Relaxed structures from a DFT study of Al(CH3CH(CH2)CH3)2Cp adsorbed on Al/Ni-terminated NiAl(110)

They can include metastable forms and reference structures, such as a clean host or a free molecule. Learned potentials proposed many of the starting structures, and made any amorphous part.

A slab (Al57C13H23Ni56), relaxed in rev-vdW-DF2 with the first 56 atoms held:
149
Lattice="14.112 0 0 -4.704 11.6418 0 0 0 25" pbc="T T F"
Ni 0 0 6
Ni 7.056 0 6
Al 4.704 0.832 6
Al 11.76 0.832 6
Ni 2.352 1.663 6
Ni 9.408 1.663 6
Al 0 2.495 6
Al 7.056 2.495 6
Ni 4.704 3.326 6
Ni 11.76 3.326 6
Al 2.352 4.158 6
Al 9.408 4.158 6
Ni 0 4.989 6
Ni 7.056 4.989 6
Al -2.352 5.821 6
Al 4.704 5.821 6
Ni 2.352 6.652 6
Ni 9.408 6.652 6
Al 0 7.484 6
Al 7.056 7.484 6
Ni -2.352 8.316 6
Ni 4.704 8.316 6
Al 2.352 9.147 6
Al 9.408 9.147 6
Ni 0 9.979 6
Ni 7.056 9.979 6
Al -2.352 10.81 6
Al 4.704 10.81 6
Ni 3.528 0 8.037
Ni 10.584 0 8.037
Al 1.176 0.832 8.037
Al 8.232 0.832 8.037
Ni 5.88 1.663 8.037
Ni 12.936 1.663 8.037
Al 3.528 2.495 8.037
Al 10.584 2.495 8.037
Ni 1.176 3.326 8.037
Ni 8.232 3.326 8.037
Al -1.176 4.158 8.037
Al 5.88 4.158 8.037
Ni 3.528 4.989 8.037
Ni 10.584 4.989 8.037
Al 1.176 5.821 8.037
Al 8.232 5.821 8.037
Ni -1.176 6.652 8.037
Ni 5.88 6.652 8.037
Al 3.528 7.484 8.037
Al 10.584 7.484 8.037
Ni 1.176 8.316 8.037
Ni 8.232 8.316 8.037
Al -1.176 9.147 8.037
Al 5.88 9.147 8.037
Ni -3.528 9.979 8.037
Ni 3.528 9.979 8.037
Al 1.176 10.81 8.037
Al 8.232 10.81 8.037
Ni 14.099 0.014 10.048
Ni 9.417 1.659 10.039
Ni 4.702 3.32 10.038
Ni -0.017 4.986 10.026
Ni 7.061 4.999 10.033
Ni 9.411 6.659 10.044
Al 7.061 7.497 10.045
Ni -2.363 8.309 10.026
Ni 7.051 10.003 10.03
Al 4.698 0.842 10.062
Al 11.758 0.84 10.053
Ni 2.341 1.658 10.053
Al -0.001 2.5 10.073
Al 7.058 2.497 10.059
Ni 11.765 3.323 10.05
Al 2.34 4.149 10.054
Al 9.407 4.167 10.061
Al 4.708 5.817 10.063
Al 11.754 5.818 10.052
Ni 2.35 6.671 10.104
Al 0.006 7.491 10.105
Ni 4.691 8.34 10.095
Al 2.35 9.143 10.134
Al 9.405 9.148 10.057
Ni 0.007 9.967 10.069
Al -2.362 10.81 10.052
Al 4.709 10.818 10.12
Ni 2.374 11.623 10.07
Ni 3.49 0.006 11.979
Ni 5.893 1.688 11.992
Ni 12.905 1.656 12.029
Ni 1.171 3.313 12.009
Ni 8.22 3.355 11.983
Ni 3.508 4.954 11.965
Ni 10.584 5.011 11.986
Ni -1.232 6.624 11.984
Ni 5.928 6.667 11.964
Ni 8.238 8.305 11.983
Ni -3.551 9.986 11.977
Ni 10.668 0.081 12.072
Al 1.136 5.78 12.112
Al -1.26 9.151 12.135
Al 5.936 9.184 12.142
Ni 3.537 9.99 12.144
Al 1.117 10.884 12.102
Al 1.154 0.833 12.2
Al 8.256 0.875 12.16
Al 3.531 2.485 12.2
Al 10.554 2.55 12.152
Al -1.182 4.149 12.21
Al 5.871 4.178 12.188
Al 8.24 5.824 12.206
Al 3.591 7.407 12.19
Al 10.57 7.493 12.214
Ni 1.105 8.357 12.176
Al 8.25 10.784 12.155
C 1.682 9.407 14.108
Al 11.906 0.967 14.21
C 3.127 9.624 14.205
C 1.418 8.003 14.28
H 0.964 10.176 14.415
C 2.689 7.363 14.54
C 3.702 8.331 14.501
H 0.458 7.59 14.587
H 3.537 10.542 14.625
H 4.751 8.151 14.73
H 8.794 10.544 14.694
H 10.712 3.263 14.764
H 2.827 6.312 14.786
H 8.876 0.793 15.127
H 8.306 2.469 15.217
C 8.353 11.363 15.297
C 11.106 2.416 15.361
H 6.801 9.085 15.516
H 13.924 0.357 15.574
H 5.734 10.499 15.7
C 8.736 1.646 15.813
H 12.02 2.821 15.846
C 6.509 9.896 16.206
C 10.065 2.067 16.44
H 7.996 1.355 16.576
C 7.733 10.743 16.56
H 9.111 9.064 16.694
H 9.471 4.123 16.832
H 10.441 1.219 17.043
H 6.052 9.438 17.097
H 7.406 11.56 17.229
C 8.761 9.9 17.323
C 9.846 3.25 17.392
H 9.64 10.501 17.6
H 10.785 3.544 17.883
H 9.111 3.007 18.175
H 8.333 9.475 18.245

A slab (Al57C13H23Ni56), relaxed in rev-vdW-DF2 with the first 56 atoms held:
149
Lattice="14.112 0 0 -4.704 11.6418 0 0 0 25" pbc="T T F"
Ni 0 0 6
Ni 7.056 0 6
Al 4.704 0.832 6
Al 11.76 0.832 6
Ni 2.352 1.663 6
Ni 9.408 1.663 6
Al 0 2.495 6
Al 7.056 2.495 6
Ni 4.704 3.326 6
Ni 11.76 3.326 6
Al 2.352 4.158 6
Al 9.408 4.158 6
Ni 0 4.989 6
Ni 7.056 4.989 6
Al -2.352 5.821 6
Al 4.704 5.821 6
Ni 2.352 6.652 6
Ni 9.408 6.652 6
Al 0 7.484 6
Al 7.056 7.484 6
Ni -2.352 8.316 6
Ni 4.704 8.316 6
Al 2.352 9.147 6
Al 9.408 9.147 6
Ni 0 9.979 6
Ni 7.056 9.979 6
Al -2.352 10.81 6
Al 4.704 10.81 6
Ni 3.528 0 8.037
Ni 10.584 0 8.037
Al 1.176 0.832 8.037
Al 8.232 0.832 8.037
Ni 5.88 1.663 8.037
Ni 12.936 1.663 8.037
Al 3.528 2.495 8.037
Al 10.584 2.495 8.037
Ni 1.176 3.326 8.037
Ni 8.232 3.326 8.037
Al -1.176 4.158 8.037
Al 5.88 4.158 8.037
Ni 3.528 4.989 8.037
Ni 10.584 4.989 8.037
Al 1.176 5.821 8.037
Al 8.232 5.821 8.037
Ni -1.176 6.652 8.037
Ni 5.88 6.652 8.037
Al 3.528 7.484 8.037
Al 10.584 7.484 8.037
Ni 1.176 8.316 8.037
Ni 8.232 8.316 8.037
Al -1.176 9.147 8.037
Al 5.88 9.147 8.037
Ni -3.528 9.979 8.037
Ni 3.528 9.979 8.037
Al 1.176 10.81 8.037
Al 8.232 10.81 8.037
Ni 9.419 1.685 10.02
Al -0.02 2.483 10.048
Ni 11.758 3.332 10.05
Al 2.35 4.155 10.046
Ni -0.016 4.978 10.037
Ni 7.079 5.008 10.019
Al 4.714 5.848 10.049
Ni 2.338 6.657 10.046
Ni 9.403 6.654 10.045
Al -0.015 7.48 10.036
Ni -2.361 8.297 10.035
Ni 4.707 8.339 10.041
Ni 7.058 9.991 10.046
Al 4.712 10.83 10.046
Ni 9.388 11.622 10.023
Ni 7.026 -0.001 10.124
Al 11.757 0.839 10.067
Ni 2.351 1.637 10.073
Al 7.061 2.498 10.088
Ni 4.729 3.326 10.069
Al 9.421 4.172 10.06
Al 11.751 5.814 10.068
Al 7.058 7.498 10.068
Al 2.343 9.133 10.096
Al 9.397 9.138 10.054
Ni 0.008 9.997 10.12
Al -2.353 10.809 10.092
Al 4.708 0.833 10.169
Ni 10.599 0.015 11.994
Ni 12.902 1.678 11.998
Ni 1.144 3.301 11.952
Ni 8.282 3.387 11.984
Ni 3.55 5.021 11.952
Ni 10.582 4.999 12.011
Ni -1.162 6.641 12.02
Ni 5.882 6.704 11.994
Ni 1.066 8.203 12.047
Ni 8.229 8.327 12.001
Ni -3.599 9.947 11.985
Ni 3.6 10 11.963
Al 1.075 0.819 12.132
Al 8.29 0.862 12.115
Al 3.493 2.555 12.098
Al 5.918 4.268 12.119
Al 1.199 5.751 12.128
Al -1.241 9.134 12.102
Ni 3.402 0.02 12.17
Ni 5.935 1.821 12.162
Al 10.582 2.509 12.216
Al -1.181 4.163 12.208
Al 8.236 5.852 12.214
Al 3.506 7.509 12.168
Al 10.575 7.478 12.197
Al 5.894 9.166 12.212
Al 1.241 10.686 12.217
Al 8.212 10.817 12.219
C 3.687 1.092 14.069
C 4.9 1.95 14.071
C 6.041 1.09 14.162
Al -0.151 7.21 14.214
C 0.884 11.34 14.212
C -0.581 11.372 14.16
H 2.742 1.434 14.496
H 4.885 2.96 14.484
H 6.994 1.416 14.579
H 1.613 5.246 14.553
H -1.199 10.583 14.583
H 1.407 10.611 14.836
H -2.085 8.853 15.022
H 3.657 6.851 15.09
C 1.007 5.892 15.223
H -2.337 7.153 15.297
H 2.555 8.225 15.307
C -1.577 7.954 15.422
H 0.25 5.199 15.651
C 3.002 7.357 15.82
H 3.243 4.647 16.338
C 1.939 6.389 16.345
H 3.642 7.734 16.633
H 0.64 9.133 16.629
C -1.291 8.136 16.92
H -0.73 10.241 16.879
C 2.612 5.205 17.052
H 1.333 6.924 17.097
C -0.301 9.273 17.185
H -0.842 7.198 17.3
H -3.083 9.296 17.352
H 1.865 4.505 17.457
H 10.815 7.544 17.561
C -2.589 8.374 17.702
H 3.255 5.54 17.881
H -0.05 9.347 18.254
H -2.398 8.482 18.782

A slab (Al57C13H23Ni56), relaxed in rev-vdW-DF2 with the first 56 atoms held:
149
Lattice="14.112 0 0 -4.704 11.6418 0 0 0 25" pbc="T T F"
Ni 0 0 6
Ni 7.056 0 6
Al 4.704 0.832 6
Al 11.76 0.832 6
Ni 2.352 1.663 6
Ni 9.408 1.663 6
Al 0 2.495 6
Al 7.056 2.495 6
Ni 4.704 3.326 6
Ni 11.76 3.326 6
Al 2.352 4.158 6
Al 9.408 4.158 6
Ni 0 4.989 6
Ni 7.056 4.989 6
Al -2.352 5.821 6
Al 4.704 5.821 6
Ni 2.352 6.652 6
Ni 9.408 6.652 6
Al 0 7.484 6
Al 7.056 7.484 6
Ni -2.352 8.316 6
Ni 4.704 8.316 6
Al 2.352 9.147 6
Al 9.408 9.147 6
Ni 0 9.979 6
Ni 7.056 9.979 6
Al -2.352 10.81 6
Al 4.704 10.81 6
Ni 3.528 0 8.037
Ni 10.584 0 8.037
Al 1.176 0.832 8.037
Al 8.232 0.832 8.037
Ni 5.88 1.663 8.037
Ni 12.936 1.663 8.037
Al 3.528 2.495 8.037
Al 10.584 2.495 8.037
Ni 1.176 3.326 8.037
Ni 8.232 3.326 8.037
Al -1.176 4.158 8.037
Al 5.88 4.158 8.037
Ni 3.528 4.989 8.037
Ni 10.584 4.989 8.037
Al 1.176 5.821 8.037
Al 8.232 5.821 8.037
Ni -1.176 6.652 8.037
Ni 5.88 6.652 8.037
Al 3.528 7.484 8.037
Al 10.584 7.484 8.037
Ni 1.176 8.316 8.037
Ni 8.232 8.316 8.037
Al -1.176 9.147 8.037
Al 5.88 9.147 8.037
Ni -3.528 9.979 8.037
Ni 3.528 9.979 8.037
Al 1.176 10.81 8.037
Al 8.232 10.81 8.037
Ni 0.002 0.013 10.046
Al 11.768 0.852 10.046
Ni 2.331 1.644 10.023
Ni 11.77 3.349 10.02
Al 2.332 4.148 10.05
Al 4.701 5.82 10.046
Ni 2.335 6.643 10.037
Ni 9.43 6.672 10.019
Al 7.065 7.512 10.05
Ni -2.358 8.318 10.044
Ni 4.688 8.321 10.047
Al 2.337 9.144 10.035
Ni -0.01 9.961 10.035
Ni 7.059 10.003 10.041
Ni 7.063 0.021 10.118
Al 4.702 0.832 10.091
Ni 9.377 1.663 10.122
Al -0.004 2.503 10.067
Ni 4.703 3.302 10.074
Al 9.412 4.162 10.089
Ni -0.003 4.996 10.05
Ni 7.08 4.991 10.07
Al -2.34 5.835 10.06
Al -0.01 7.478 10.068
Al 9.409 9.162 10.068
Al -2.364 10.802 10.053
Al 4.695 10.797 10.095
Al 7.059 2.498 10.169
Ni 10.655 0.023 11.963
Ni 12.949 1.679 11.994
Ni 1.141 3.343 11.998
Ni 3.496 4.967 11.955
Ni 10.632 5.051 11.985
Ni -1.18 6.663 12.01
Ni 5.899 6.687 11.955
Ni 1.189 8.305 12.018
Ni 8.233 8.37 11.995
Ni 3.417 9.87 12.046
Ni -3.532 9.991 12
Ni -1.249 11.611 11.983
Al 3.426 2.484 12.132
Al 10.64 2.527 12.115
Al 5.844 4.22 12.1
Al 8.269 5.934 12.12
Al 3.548 7.416 12.132
Al 1.11 10.8 12.098
Al 8.295 0.71 12.216
Al 1.154 0.84 12.219
Ni 5.753 1.683 12.167
Ni 8.283 3.489 12.165
Al -1.179 4.173 12.216
Al 1.171 5.828 12.21
Al 10.587 7.516 12.214
Al -1.187 9.142 12.195
Al 5.857 9.174 12.169
Al 8.244 10.831 12.212
C 6.031 2.747 14.069
C 7.238 3.612 14.071
C 6.477 1.388 14.157
C 7.941 1.365 14.211
C 8.386 2.759 14.164
Al 2.182 8.904 14.214
H 5.084 3.083 14.496
H 7.217 4.623 14.485
H 5.864 0.592 14.577
H 9.336 3.092 14.582
H 3.989 6.999 14.602
H 8.467 0.638 14.835
H 0.203 10.521 14.983
H 5.988 8.645 15.125
H -0.028 8.815 15.244
C 3.361 7.637 15.257
H 4.862 10.006 15.308
C 0.716 9.628 15.39
H 2.618 6.934 15.693
C 5.319 9.155 15.841
H 5.595 6.459 16.433
C 4.267 8.182 16.377
H 2.851 10.896 16.642
H 5.947 9.559 16.651
H 6.133 0.294 16.896
C 0.964 9.807 16.896
C 4.95 7.029 17.125
H 3.641 8.726 17.106
C 1.899 10.982 17.19
H 1.443 8.886 17.277
H -0.886 10.884 17.299
H 4.209 6.332 17.544
H -1.026 9.122 17.491
C -0.36 9.982 17.653
H 5.581 7.396 17.95
H 2.135 11.048 18.264
H -0.194 10.089 18.737

A slab (Al57C13H23Ni56), relaxed in rev-vdW-DF2 with the first 56 atoms held:
149
Lattice="14.112 0 0 -4.704 11.6418 0 0 0 25" pbc="T T F"
Ni 0 0 6
Ni 7.056 0 6
Al 4.704 0.832 6
Al 11.76 0.832 6
Ni 2.352 1.663 6
Ni 9.408 1.663 6
Al 0 2.495 6
Al 7.056 2.495 6
Ni 4.704 3.326 6
Ni 11.76 3.326 6
Al 2.352 4.158 6
Al 9.408 4.158 6
Ni 0 4.989 6
Ni 7.056 4.989 6
Al -2.352 5.821 6
Al 4.704 5.821 6
Ni 2.352 6.652 6
Ni 9.408 6.652 6
Al 0 7.484 6
Al 7.056 7.484 6
Ni -2.352 8.316 6
Ni 4.704 8.316 6
Al 2.352 9.147 6
Al 9.408 9.147 6
Ni 0 9.979 6
Ni 7.056 9.979 6
Al -2.352 10.81 6
Al 4.704 10.81 6
Ni 3.528 0 8.037
Ni 10.584 0 8.037
Al 1.176 0.832 8.037
Al 8.232 0.832 8.037
Ni 5.88 1.663 8.037
Ni 12.936 1.663 8.037
Al 3.528 2.495 8.037
Al 10.584 2.495 8.037
Ni 1.176 3.326 8.037
Ni 8.232 3.326 8.037
Al -1.176 4.158 8.037
Al 5.88 4.158 8.037
Ni 3.528 4.989 8.037
Ni 10.584 4.989 8.037
Al 1.176 5.821 8.037
Al 8.232 5.821 8.037
Ni -1.176 6.652 8.037
Ni 5.88 6.652 8.037
Al 3.528 7.484 8.037
Al 10.584 7.484 8.037
Ni 1.176 8.316 8.037
Ni 8.232 8.316 8.037
Al -1.176 9.147 8.037
Al 5.88 9.147 8.037
Ni -3.528 9.979 8.037
Ni 3.528 9.979 8.037
Al 1.176 10.81 8.037
Al 8.232 10.81 8.037
Ni 7.057 0.005 10.047
Ni 14.102 0.003 10.023
Ni 9.405 1.666 10.035
Ni 4.711 3.336 10.019
Ni 7.049 4.99 10.039
Al 4.708 5.836 10.048
Ni 9.395 6.647 10.037
Ni 4.704 8.327 10.034
Ni 0.01 9.986 10.033
Ni 7.055 9.981 10.046
Al 4.704 0.837 10.067
Al 11.752 0.831 10.059
Ni 2.342 1.676 10.054
Al 0.004 2.508 10.098
Al 7.056 2.497 10.066
Ni 11.759 3.332 10.053
Al 2.332 4.158 10.105
Al 9.404 4.157 10.075
Ni -0.003 5.005 10.121
Al 11.75 5.818 10.063
Ni 2.335 6.648 10.079
Al -0.009 7.487 10.096
Al 7.049 7.488 10.067
Ni -2.344 8.3 10.052
Al 2.358 9.155 10.061
Al 9.404 9.154 10.067
Al -2.353 10.812 10.063
Al 4.705 10.817 10.07
Ni 3.523 0.01 11.988
Ni 12.898 1.641 11.983
Ni 5.897 1.671 11.991
Ni 8.222 3.33 11.993
Ni 3.576 5.034 11.954
Ni 10.565 4.987 12.011
Ni 5.866 6.661 11.991
Ni 8.211 8.321 11.993
Ni 1.202 8.364 11.99
Ni -3.525 9.978 11.993
Ni 3.529 10.004 11.996
Ni 5.878 11.639 11.998
Al 1.158 0.805 12.142
Al 3.57 2.5 12.13
Ni 1.15 3.344 12.109
Ni -1.272 6.637 12.079
Al 10.537 7.509 12.116
Al -1.16 9.15 12.148
Al 8.238 0.842 12.205
Al 10.568 2.479 12.183
Al -1.205 4.16 12.197
Al 5.881 4.163 12.206
Al 8.198 5.829 12.178
Al 3.541 7.524 12.175
Al 5.872 9.154 12.202
Al 1.172 10.832 12.201
Al 8.23 10.81 12.202
Al 1.136 5.904 12.29
H 1.421 2.97 14.055
C 0.93 3.925 14.331
H 10.303 4.705 14.337
H -2.898 9.634 14.3
H 2.699 5.319 14.395
Al -2.022 6.539 14.506
C 1.632 5.167 14.568
C -0.319 4.004 14.98
H -0.644 8.647 15.048
H -1.047 3.196 15.056
C 10.498 5.464 15.126
H 9.617 6.138 15.066
H -1.122 11.033 15.306
C 0.809 5.98 15.363
C -1.622 8.295 15.431
C -2.631 9.453 15.373
C -0.404 5.28 15.61
H 1.058 6.974 15.729
H 9.661 8.268 15.671
H 9.208 3.097 15.763
H -2.737 11.595 15.806
C -2.019 10.76 15.884
H 9.477 9.998 16.027
C 10.171 9.146 16.096
H -1.093 5.517 16.424
H 8.304 4.436 16.504
C 10.46 4.74 16.485
H -1.444 8.042 16.498
C 9.225 3.835 16.581
H 11.348 4.083 16.565
H -1.725 10.663 16.943
H 10.353 8.944 17.165
H 9.196 3.289 17.537
H 9.601 6.372 17.636
H 11.372 6.378 17.641
C 10.489 5.72 17.661
H 10.488 5.186 18.623
